Relaxed structures: Pm-3m NbIr3(111) on P63/mmc Mg(0001)

1 cell of NbIr3(111) on 3 of Mg(0001), with [1-10] along [1-100]; the film is strained by −1.0% and −1.0% in the plane and +0.6% along its normal. The learned potential PET-MAD placed the film on the substrate, for up to three pairs of terminations. DFT then relaxed up to 6 Å on each side of the interface, with the rest of the substrate held and the rest of the film rigid, and the same atoms of each slab alone.

The interface (18 Ir, 15 Mg and 6 Nb atoms), relaxed in r2SCAN+rVV10:
39
Lattice="0 5.4417 0 -4.7126 -2.7208 0 0 0 38.4" pbc="T T F"
Mg -3.142 -1.814 7.243
Mg -1.571 0.907 7.243
Mg 0 3.628 7.243
Mg -4.711 -0.908 9.86
Mg -3.14 1.813 9.86
Mg -1.57 4.534 9.86
Mg -3.142 -1.814 12.457
Mg -1.571 0.907 12.457
Mg 0 3.628 12.457
Mg -1.589 -0.917 14.967
Mg -3.139 1.807 15.027
Mg 0 1.796 15.028
Mg -0.114 3.651 17.513
Mg -1.519 0.779 17.618
Mg -3.011 3.61 17.647
Ir -1.475 4.495 19.86
Ir -1.441 1.803 19.98
Ir -3.878 3.079 19.993
Nb -3.772 0.366 20.093
Nb -2.266 3.127 22.085
Ir -4.606 -0.975 22.235
Ir -2.24 0.397 22.217
Ir -4.615 1.738 22.243
Ir -3.033 -0.981 24.465
Nb -0.68 0.379 24.523
Ir -3.032 1.748 24.46
Ir -0.681 3.102 24.467
Nb -3.823 0.379 26.72
Ir -1.466 1.74 26.72
Ir -3.824 3.099 26.72
Ir -1.468 4.46 26.72
Ir -4.612 -0.985 28.981
Ir -2.249 0.377 28.979
Ir -4.61 1.74 28.98
Nb -2.257 3.1 29.027
Ir -3.024 -1.012 31.164
Nb -0.678 0.374 31.194
Ir -3.02 1.762 31.164
Ir -0.716 3.095 31.165

The strained slab of Pm-3m NbIr3(111) alone (18 Ir and 6 Nb atoms), relaxed in r2SCAN+rVV10:
24
Lattice="0 5.4417 0 -4.7126 -2.7208 0 0 0 25.6" pbc="T T F"
Nb -3.824 0.38 7.213
Ir -1.485 1.753 7.208
Ir -3.803 3.092 7.208
Ir -1.491 4.421 7.208
Nb -2.264 3.082 9.328
Ir -4.617 -0.994 9.415
Ir -2.267 0.362 9.414
Ir -4.616 1.719 9.413
Ir -3.046 -0.993 11.657
Nb -0.69 0.369 11.69
Ir -3.045 1.729 11.656
Ir -0.689 3.088 11.657
Nb -3.834 0.364 13.914
Ir -1.477 1.725 13.914
Ir -3.834 3.084 13.914
Ir -1.478 4.445 13.915
Ir -4.623 -1 16.175
Ir -2.26 0.362 16.173
Ir -4.621 1.725 16.174
Nb -2.267 3.085 16.221
Ir -3.035 -1.027 18.358
Nb -0.689 0.359 18.388
Ir -3.03 1.747 18.358
Ir -0.727 3.079 18.359
